Relaxed surfaces of Hf5NbC5 (C2/m)

Miller indices refer to the conventional cell with roughly a = 10.3 Å, b = 4.6 Å, c = 6.5 Å, beta = 108.5°. A slab's termination, or an adsorbate's site, needn't be the most stable one. Unless it was free, the lattice is the bulk crystal's, which may come from another functional.

A (010) slab (20 C, 20 Hf and 4 Nb atoms), relaxed in RPBE:
44
Lattice="6.578 0 0 3.2791 9.8234 0 0 0 21.952" pbc="T T F"
Hf 0 0 7.449
C 1.657 1.622 7.437
C 4.929 4.912 7.41
C 8.2 8.201 7.437
C 4.924 1.614 7.495
C 4.933 8.209 7.495
Hf 3.361 3.196 7.561
Hf 6.513 3.187 7.593
Hf 3.344 6.636 7.593
Hf 6.496 6.628 7.561
Nb 3.289 0 7.721
C 3.289 0 9.808
Hf 1.686 1.715 9.842
C 3.303 3.279 9.782
C 6.559 3.264 9.783
Hf 1.64 4.912 9.816
C 6.554 6.544 9.782
C 3.298 6.559 9.783
Hf 8.171 8.109 9.842
Hf 4.891 1.676 9.852
Nb 4.929 4.912 9.867
Hf 4.966 8.147 9.852
Hf 0 0 12.136
Nb 3.289 0 12.085
Hf 3.327 3.235 12.1
Hf 6.531 3.197 12.11
C 4.929 4.912 12.144
Hf 3.326 6.626 12.11
Hf 6.531 6.588 12.1
C 1.658 1.648 12.169
C 4.915 1.633 12.17
C 4.942 8.191 12.17
C 8.199 8.176 12.169
Nb 4.929 4.912 14.231
Hf 1.704 1.725 14.359
Hf 4.857 1.716 14.391
Hf 5.001 8.107 14.391
Hf 8.153 8.099 14.359
C 3.289 0 14.542
C 3.294 3.297 14.457
C 6.56 3.289 14.515
Hf 1.64 4.912 14.503
C 3.297 6.534 14.515
C 6.563 6.526 14.457

A (010) slab with H added as an adsorbate (20 C, 1 H, 20 Hf and 4 Nb atoms), relaxed in RPBE with the first 22 atoms held:
45
Lattice="6.578 0 0 3.2791 9.8234 0 0 0 21.952" pbc="T T F"
Hf 0 0 6.199
C 1.657 1.622 6.187
C 4.924 1.614 6.245
C 4.929 4.912 6.16
C 4.933 8.209 6.245
C 8.2 8.201 6.187
Hf 3.361 3.196 6.311
Hf 6.513 3.187 6.343
Hf 3.344 6.636 6.343
Hf 6.496 6.628 6.311
Nb 3.289 0 6.471
C 3.303 3.279 8.532
C 6.559 3.264 8.533
C 6.554 6.544 8.532
C 3.298 6.559 8.533
C 3.289 0 8.558
Hf 1.686 1.715 8.592
Hf 4.891 1.676 8.602
Hf 1.64 4.912 8.566
Nb 4.929 4.912 8.617
Hf 4.966 8.147 8.602
Hf 8.171 8.109 8.592
Nb 3.289 0 10.821
Hf 3.329 3.238 10.843
Hf 6.528 6.586 10.843
Hf 0 0 10.854
C 1.66 1.648 10.918
C 4.912 1.634 10.916
Hf 6.53 3.199 10.858
C 4.929 4.912 10.889
Hf 3.327 6.625 10.858
C 4.945 8.189 10.916
C 8.198 8.175 10.918
H 6.576 0 13.005
Nb 4.929 4.912 12.983
Hf 1.723 1.748 13.102
Hf 4.839 1.735 13.127
Hf 5.019 8.088 13.127
Hf 8.134 8.076 13.102
C 3.295 3.308 13.21
Hf 1.64 4.912 13.236
C 6.563 6.516 13.21
C 3.289 0 13.33
C 6.56 3.272 13.276
C 3.297 6.552 13.275

A (010) slab with H added as an adsorbate (20 C, 1 H, 20 Hf and 4 Nb atoms), relaxed in RPBE with the first 22 atoms held:
45
Lattice="6.578 0 0 3.2791 9.8234 0 0 0 21.952" pbc="T T F"
Hf 0 0 6.199
C 1.657 1.622 6.187
C 4.924 1.614 6.245
C 4.929 4.912 6.16
C 4.933 8.209 6.245
C 8.2 8.201 6.187
Hf 3.361 3.196 6.311
Hf 6.513 3.187 6.343
Hf 3.344 6.636 6.343
Hf 6.496 6.628 6.311
Nb 3.289 0 6.471
C 3.303 3.279 8.532
C 6.559 3.264 8.533
C 6.554 6.544 8.532
C 3.298 6.559 8.533
C 3.289 0 8.558
Hf 1.686 1.715 8.592
Hf 4.891 1.676 8.602
Hf 1.64 4.912 8.566
Nb 4.929 4.912 8.617
Hf 4.966 8.147 8.602
Hf 8.171 8.109 8.592
Nb 3.303 0 10.809
Hf 3.324 3.237 10.845
Hf 6.53 3.204 10.849
Hf 3.326 6.62 10.847
Hf 6.522 6.584 10.845
Hf 0 0 10.904
C 1.661 1.648 10.924
C 4.912 1.634 10.919
C 4.925 4.912 10.88
C 4.945 8.191 10.922
C 8.194 8.171 10.921
Nb 4.918 4.913 12.972
Hf 1.683 1.757 13.113
Hf 4.87 1.772 13.133
Hf 8.163 8.038 13.104
Hf 4.975 8.071 13.139
C 3.284 3.305 13.202
Hf 8.205 4.905 13.219
C 6.55 6.514 13.202
C 6.544 3.285 13.258
C 3.278 6.533 13.257
C 6.494 9.822 13.425
H 7.27 9.821 14.287

A (010) slab with N added as an adsorbate (20 C, 20 Hf, 1 N and 4 Nb atoms), relaxed in RPBE with the first 22 atoms held:
45
Lattice="6.578 0 0 3.2791 9.8234 0 0 0 21.952" pbc="T T F"
Hf 0 0 6.199
C 1.657 1.622 6.187
C 4.924 1.614 6.245
C 4.929 4.912 6.16
C 4.933 8.209 6.245
C 8.2 8.201 6.187
Hf 3.361 3.196 6.311
Hf 6.513 3.187 6.343
Hf 3.344 6.636 6.343
Hf 6.496 6.628 6.311
Nb 3.289 0 6.471
C 3.303 3.279 8.532
C 6.559 3.264 8.533
C 6.554 6.544 8.532
C 3.298 6.559 8.533
C 3.289 0 8.558
Hf 1.686 1.715 8.592
Hf 4.891 1.676 8.602
Hf 1.64 4.912 8.566
Nb 4.929 4.912 8.617
Hf 4.966 8.147 8.602
Hf 8.171 8.109 8.592
Nb 3.289 0 10.817
Hf 0 0 10.938
C 1.654 1.643 10.922
C 4.921 1.633 10.922
Hf 3.329 3.224 10.867
Hf 6.537 3.206 10.853
C 4.929 4.912 10.899
Hf 3.32 6.617 10.853
Hf 6.528 6.599 10.867
C 4.936 8.19 10.922
C 8.203 8.181 10.922
Nb 4.928 4.911 12.986
N -0.001 0 13.113
Hf 1.663 1.662 13.112
Hf 4.912 1.65 13.14
Hf 4.946 8.172 13.14
Hf 8.195 8.161 13.112
C 3.295 3.299 13.204
C 6.556 3.309 13.249
C 3.3 6.515 13.249
C 6.562 6.525 13.204
C 3.289 0 13.274
Hf 1.639 4.912 13.264

A (010) slab with OH added as an adsorbate (20 C, 1 H, 20 Hf, 4 Nb and 1 O atoms), relaxed in RPBE with the first 22 atoms held:
46
Lattice="6.578 0 0 3.2791 9.8234 0 0 0 21.952" pbc="T T F"
Hf 0 0 6.199
C 1.657 1.622 6.186
C 4.924 1.614 6.244
C 4.929 4.912 6.159
C 4.933 8.209 6.244
C 8.2 8.201 6.186
Hf 3.361 3.196 6.311
Hf 6.513 3.187 6.342
Hf 3.344 6.636 6.342
Hf 6.496 6.628 6.311
Nb 3.289 0 6.471
C 3.303 3.279 8.532
C 6.559 3.264 8.533
C 6.555 6.544 8.532
C 3.298 6.559 8.533
C 3.289 0 8.558
Hf 1.686 1.715 8.592
Hf 4.891 1.676 8.602
Hf 1.64 4.912 8.567
Nb 4.929 4.912 8.616
Hf 4.966 8.147 8.602
Hf 8.171 8.109 8.592
Nb 3.289 0.001 10.837
Hf 0 0 10.893
C 1.657 1.65 10.921
C 4.915 1.64 10.919
Hf 3.319 3.244 10.853
Hf 6.541 3.206 10.866
C 4.93 4.912 10.905
Hf 3.317 6.617 10.865
Hf 6.54 6.581 10.853
C 4.942 8.184 10.919
C 8.201 8.175 10.92
Nb 4.933 4.91 12.98
Hf 1.708 1.721 13.109
Hf 4.859 1.724 13.147
Hf 5 8.101 13.146
Hf 8.148 8.105 13.107
C 3.303 3.294 13.195
C 6.55 3.286 13.238
C 3.304 6.538 13.248
C 6.556 6.532 13.193
C 3.289 0.001 13.287
Hf 1.646 4.915 13.682
O 8.204 4.895 15.653
H 2.288 5.2 16.286

A (010) slab with OH added as an adsorbate (20 C, 1 H, 20 Hf, 4 Nb and 1 O atoms), relaxed in RPBE with the first 22 atoms held:
46
Lattice="6.578 0 0 3.2791 9.8234 0 0 0 21.952" pbc="T T F"
Hf 0 0 6.199
C 1.657 1.622 6.186
C 4.924 1.614 6.244
C 4.929 4.912 6.159
C 4.933 8.209 6.244
C 8.2 8.201 6.186
Hf 3.361 3.196 6.311
Hf 6.513 3.187 6.342
Hf 3.344 6.636 6.342
Hf 6.496 6.628 6.311
Nb 3.289 0 6.471
C 3.303 3.279 8.532
C 6.559 3.264 8.533
C 6.555 6.544 8.532
C 3.298 6.559 8.533
C 3.289 0 8.558
Hf 1.686 1.715 8.592
Hf 4.891 1.676 8.602
Hf 1.64 4.912 8.567
Nb 4.929 4.912 8.616
Hf 4.966 8.147 8.602
Hf 8.171 8.109 8.592
C 1.653 1.64 10.933
C 4.92 1.64 10.912
Hf 3.32 3.229 10.86
Hf 6.542 3.193 10.867
C 4.924 4.915 10.9
Hf 3.331 6.633 10.864
Hf 6.518 6.596 10.854
C 4.938 8.195 10.93
C 8.199 8.174 10.904
Hf 3.285 9.82 10.873
Nb 6.558 9.818 10.874
Nb 4.923 4.933 12.982
Hf 4.861 1.722 13.132
Hf 8.146 8.085 13.092
Hf 1.675 1.651 13.181
C 3.284 3.279 13.221
C 6.549 6.532 13.22
Hf 4.957 8.182 13.218
C 6.72 9.819 13.181
C 6.574 3.288 13.255
Hf 1.636 4.893 13.251
C 3.31 6.519 13.252
O 4.292 9.811 14.654
H 1.57 0.006 15.456

A (010) slab (20 C, 20 Hf and 4 Nb atoms), relaxed in RPBE with the first 22 atoms held:
44
Lattice="6.578 0 0 3.2791 9.8234 0 0 0 21.952" pbc="T T F"
Hf 0 0 6.199
C 1.657 1.622 6.186
C 4.924 1.614 6.244
C 4.929 4.912 6.159
C 4.933 8.209 6.244
C 8.2 8.201 6.186
Hf 3.361 3.196 6.311
Hf 6.513 3.187 6.342
Hf 3.344 6.636 6.342
Hf 6.496 6.628 6.311
Nb 3.289 0 6.471
C 3.303 3.279 8.532
C 6.559 3.264 8.533
C 6.555 6.544 8.532
C 3.298 6.559 8.533
C 3.289 0 8.558
Hf 1.686 1.715 8.592
Hf 4.891 1.676 8.602
Hf 1.64 4.912 8.567
Nb 4.929 4.912 8.616
Hf 4.966 8.147 8.602
Hf 8.171 8.109 8.592
Nb 3.289 0 10.832
Hf 0 0 10.887
C 1.659 1.646 10.919
C 4.915 1.632 10.92
Hf 3.327 3.235 10.85
Hf 6.532 3.197 10.86
C 4.929 4.912 10.893
Hf 3.325 6.626 10.86
Hf 6.53 6.589 10.85
C 4.943 8.191 10.92
C 8.198 8.177 10.919
Nb 4.928 4.912 12.98
Hf 1.706 1.723 13.109
Hf 4.857 1.714 13.141
Hf 5 8.11 13.141
Hf 8.151 8.1 13.109
C 3.295 3.297 13.208
C 6.562 6.526 13.208
C 3.289 0 13.3
C 6.561 3.29 13.26
Hf 1.64 4.912 13.25
C 3.297 6.533 13.26

A (20-1) slab (15 C, 15 Hf and 3 Nb atoms), relaxed in r2SCAN with the first 11 atoms held:
33
Lattice="4.5975 0 0 2.2987 6.9117 0 0 0 26.6245" pbc="T T F"
C 2.299 0.024 12.129
Hf 4.597 0.087 12.15
Hf 2.299 2.256 12.102
C 4.597 2.319 12.123
Hf 4.597 4.627 12.126
Hf 4.597 2.35 14.33
Nb 2.299 0.029 14.426
C 4.597 0.029 14.426
C 2.299 2.32 14.437
C 4.597 4.65 14.416
Hf 2.299 4.621 14.523
C 4.597 2.292 7.458
C 2.299 4.634 7.492
Hf 4.597 0.03 7.638
Hf 2.299 2.375 7.626
Hf 4.597 4.512 7.599
C 4.597 0.035 9.794
C 2.299 2.318 9.806
Hf 2.299 4.622 9.795
C 4.597 4.604 9.813
Nb 4.597 2.332 9.878
Hf 4.597 6.906 9.924
C 2.299 0.033 16.748
Hf 4.597 0.002 16.699
Hf 2.299 2.303 16.715
Hf 4.597 4.712 16.717
C 2.299 4.626 16.754
Nb 2.299 4.604 18.85
Hf 2.299 0.022 18.955
C 4.597 4.614 19.018
C 4.597 0.007 19.077
Hf 4.597 2.345 19.11
C 2.299 2.374 19.076

A (001) slab (10 C, 10 Hf and 2 Nb atoms), relaxed in r2SCAN with the first 7 atoms held:
22
Lattice="4.5975 0 0 -2.2987 5.1374 0 0 0 26.3429" pbc="T T F"
Hf 0 2.041 11.556
C 2.299 2.05 11.622
Hf 2.299 0.086 12.631
C 2.299 5.114 12.652
Hf 2.299 3.073 13.691
C 2.299 1.032 14.729
Hf 0 0.923 14.751
Hf 2.299 4.995 7.665
C 2.299 3.12 8.483
Hf 0 3.107 8.674
C 0 1.028 9.499
Hf 2.299 1.054 9.598
C 0 4.091 10.598
Nb 2.299 4.117 10.685
Hf 0 4.093 15.768
C 2.299 4.091 15.762
C 0 2.037 16.875
Nb 2.299 2.021 16.863
Hf 2.299 5.065 17.722
C 0 5.053 17.768
C 2.299 3.132 18.742
Hf 0 3.174 18.715

A (201) slab (20 C, 20 Hf and 4 Nb atoms), relaxed in r2SCAN with the first 16 atoms held:
44
Lattice="4.5975 0 0 -2.2987 9.4967 0 0 0 27.8532" pbc="T T F"
Hf 0 6.217 11.447
Hf 2.299 8.4 11.906
C 0 8.364 11.962
C 0 1.095 12.524
Nb 2.299 1.095 12.524
Hf 0 3.288 13.141
C 2.299 3.323 13.085
Hf 2.299 5.47 13.6
C 0 5.567 13.655
Hf 0 7.792 14.198
C 2.299 0.52 14.741
Hf 0 0.616 14.796
C 0 2.763 15.311
Hf 2.299 2.799 15.255
Nb 0 4.991 15.873
C 2.299 4.991 15.873
Hf 0 0.139 7.611
C 0 2.182 7.959
Hf 2.299 2.313 8.198
Hf 0 4.506 8.586
C 2.299 4.472 8.614
C 0 6.64 9.131
Nb 2.299 6.548 9.309
Hf 0 8.828 9.723
C 2.299 8.921 9.654
Hf 0 1.579 10.32
C 2.299 1.686 10.281
Hf 2.299 3.861 10.878
C 2.299 6.11 11.345
C 0 7.215 16.434
Hf 2.299 7.165 16.436
Hf 0 9.379 16.887
C 2.299 9.483 17.019
Hf 0 2.233 17.506
C 0 4.427 18.224
Hf 2.299 4.587 18.254
Hf 0 6.77 18.607
C 2.299 6.759 18.627
Nb 2.299 8.957 19.002
C 0 8.883 19.199
C 0 1.551 19.742
Hf 2.299 1.503 19.801
Hf 0 3.623 20.245
C 2.299 3.63 20.292

A (110) slab (30 C, 30 Hf and 6 Nb atoms), relaxed in r2SCAN:
66
Lattice="5.6283 0 0 1.8601 12.4958 0 0 0 27.4745" pbc="T T F"
C 3.917 9.722 7.723
Hf 5.656 8.623 8.235
Hf 2.01 2.297 8.299
Hf 1.041 5.458 8.349
Hf 4.73 11.602 8.299
C 3.754 1.221 8.866
C 2.809 4.253 8.89
C 1.878 7.325 8.857
C 6.548 10.533 8.891
Hf 0.01 0.03 9.436
Nb 2.875 9.402 9.424
Hf 3.793 6.266 9.466
Nb 4.609 3.111 9.75
C 0.939 2.004 10.227
C 5.639 5.105 10.216
C 4.711 8.255 10.226
C 3.745 11.377 10.229
Hf 2.712 0.862 10.982
Hf 1.841 3.93 10.976
Hf 6.499 7.164 10.967
Hf 5.641 10.174 10.977
C 3.765 2.852 11.64
C 1.865 9.09 11.662
Hf 5.656 1.764 12.379
Hf 4.771 4.821 12.404
Hf 3.753 8.022 12.352
Hf 2.874 11.031 12.379
C 1.872 0.579 13.041
C 5.626 6.831 13.034
C 4.675 9.933 13.026
C 0.931 3.685 13.055
Nb 2.809 2.567 13.735
Hf 1.866 5.682 13.737
Nb 6.552 8.797 13.74
Hf 5.611 11.93 13.737
C 4.686 1.43 14.448
C 3.735 4.532 14.44
C 2.802 7.678 14.419
C 1.861 10.784 14.433
Hf 0.859 0.332 15.096
Hf 5.608 3.342 15.122
Hf 4.59 6.542 15.071
Hf 3.705 9.599 15.096
C 1.868 2.273 15.813
C 5.596 8.511 15.835
Hf 3.72 1.19 16.498
Hf 2.862 4.199 16.508
Hf 1.892 7.433 16.499
Hf 6.649 10.501 16.493
C 4.65 3.109 17.248
C 2.794 9.36 17.247
C 7.477 12.482 17.245
C 3.722 6.259 17.258
Nb 4.752 8.253 17.724
Hf 5.568 5.098 18.008
Hf 3.723 11.333 18.039
Nb 0.858 1.961 18.05
C 2.813 0.831 18.584
C 1.855 4.039 18.618
C 6.552 7.111 18.584
C 5.607 10.142 18.608
Hf 2.692 5.906 19.126
Hf 3.705 2.74 19.239
Hf 1.723 9.067 19.175
Hf 6.491 12.257 19.176
C 5.444 1.642 19.752
